Relaxed point defects in FeCo7 (Fm-3m)

Each is one defect in a periodic cell, named by the atoms that it adds and removes. Nearby atoms may have rearranged, and its site needn't be the most stable one. Unless it was free, the lattice is the bulk crystal's, which may come from another functional.

Pd in place of one Fe atom (Co56Fe7Pd, net moment 120.6 μB), relaxed in r2SCAN:
64
Lattice="7.0513 0 -7.0513 -7.0513 -7.0513 0 0 7.0513 -7.0513" pbc="T T T"
Co -1.78 0.002 -12.318
Co 0.004 1.786 -12.318
Co -1.76 -1.762 -10.571
Co 1.768 -1.762 -10.571
Fe -3.522 0.002 -10.576
Co 0.004 0.002 -10.562
Co -1.76 1.766 -10.571
Co 1.768 1.766 -10.571
Fe 0.004 3.528 -10.576
Co 3.53 3.528 -10.576
Co -1.76 -3.519 -8.814
Co 1.768 -3.519 -8.814
Co -3.517 -1.762 -8.814
Co 0.004 -1.761 -8.813
Co 3.525 -1.762 -8.814
Co -5.264 0.002 -8.834
Co -1.76 0.002 -8.813
Co 1.767 0.002 -8.813
Co -3.517 1.766 -8.814
Co 0.004 1.765 -8.813
Co 3.525 1.766 -8.814
Co -1.76 3.523 -8.814
Co 1.768 3.523 -8.814
Co 0.004 5.27 -8.834
Co -1.78 -5.266 -7.05
Co -5.264 -1.782 -7.05
Fe 0.004 0.002 -7.05
Co -5.264 1.786 -7.05
Co -1.78 5.27 -7.05
Fe -3.522 -3.524 -7.05
Co 0.004 -3.51 -7.05
Co -1.76 -1.761 -7.05
Co 1.767 -1.761 -7.05
Pd -7.047 0.002 -7.05
Co -3.509 0.002 -7.05
Co 3.516 0.002 -7.05
Co -1.759 1.765 -7.05
Co 1.767 1.765 -7.05
Fe -3.521 3.528 -7.05
Co 0.004 3.515 -7.05
Co -3.526 -5.285 -5.286
Co -5.283 -3.528 -5.286
Co -1.76 -3.519 -5.286
Co 1.768 -3.519 -5.286
Co -7.048 -1.782 -5.266
Co -3.517 -1.762 -5.286
Co 0.004 -1.761 -5.287
Co 3.525 -1.762 -5.286
Co -5.264 0.002 -5.266
Co -1.759 0.002 -5.287
Co 1.767 0.002 -5.287
Co -3.517 1.766 -5.286
Co 0.004 1.765 -5.287
Co -1.76 3.523 -5.286
Co -5.284 -5.285 -3.529
Fe -7.047 -3.523 -3.524
Co -3.522 -3.523 -3.524
Co -1.76 -1.762 -3.529
Co 1.768 -1.762 -3.529
Fe -3.522 0.002 -3.524
Co 0.004 0.002 -3.537
Co -1.76 1.766 -3.529
Co -7.048 -5.266 -1.782
Co -1.78 0.002 -1.782

Pd in place of one Co atom (Co55Fe8Pd, net moment 121.4 μB), relaxed in r2SCAN:
64
Lattice="7.0513 0 -7.0513 -7.0513 -7.0513 0 0 7.0513 -7.0513" pbc="T T T"
Pd 0.004 1.765 -12.338
Co 5.292 3.53 -12.337
Co 3.53 5.291 -12.338
Co 5.262 7.026 -12.334
Fe 0.004 -3.521 -10.573
Co -1.763 -1.765 -10.572
Co 5.292 1.766 -10.574
Co 3.533 3.531 -10.573
Co 1.77 5.297 -10.573
Co 0.004 -0.03 -10.544
Co -1.789 1.76 -10.548
Co 1.797 1.76 -10.547
Fe 0.004 3.561 -10.543
Co -1.763 -3.52 -8.817
Co -3.523 -1.761 -8.813
Co 0.004 -1.761 -8.813
Co -5.282 -0.001 -8.819
Co -1.763 -0.002 -8.809
Co 1.771 -0.002 -8.808
Co -3.522 1.765 -8.813
Co 0.004 1.763 -8.808
Co 3.53 1.765 -8.813
Co -1.762 3.531 -8.807
Co 1.77 3.531 -8.807
Co 0.004 5.291 -8.813
Co 0.004 -3.492 -7.082
Co -5.281 -1.767 -7.053
Co -1.763 -1.756 -7.054
Co 1.771 -1.756 -7.054
Co -3.519 -0.001 -7.053
Fe 0.004 0 -7.052
Co 3.527 -0.001 -7.053
Co -1.759 1.764 -7.052
Co 1.767 1.764 -7.052
Co 5.262 1.77 -7.078
Fe -3.511 3.531 -7.053
Co 0.004 3.529 -7.051
Fe 3.519 3.531 -7.053
Co -1.762 5.285 -7.053
Fe 0.004 7.021 -7.083
Co -3.526 -5.286 -5.287
Co -5.285 -3.522 -5.286
Co -1.789 -3.495 -5.292
Co 1.797 -3.495 -5.292
Co -7.047 -1.765 -5.285
Co -3.522 -1.761 -5.287
Co 0.004 -1.756 -5.289
Co -5.254 -0.026 -5.282
Co -1.759 0 -5.288
Co 1.767 0 -5.288
Co -3.518 1.765 -5.287
Co 0.004 1.765 -5.287
Co -5.285 -5.285 -3.522
Co -3.525 -3.521 -3.521
Co -5.281 -1.765 -3.52
Co -1.762 -1.755 -3.521
Fe -3.511 -0.001 -3.521
Co 0.004 0.001 -3.524
Fe 3.519 -0.001 -3.521
Co -7.047 -5.285 -1.766
Co -5.281 -3.519 -1.766
Co -3.521 -1.761 -1.761
Co -1.762 -0.001 -1.768
Co -5.254 -5.282 -0.027
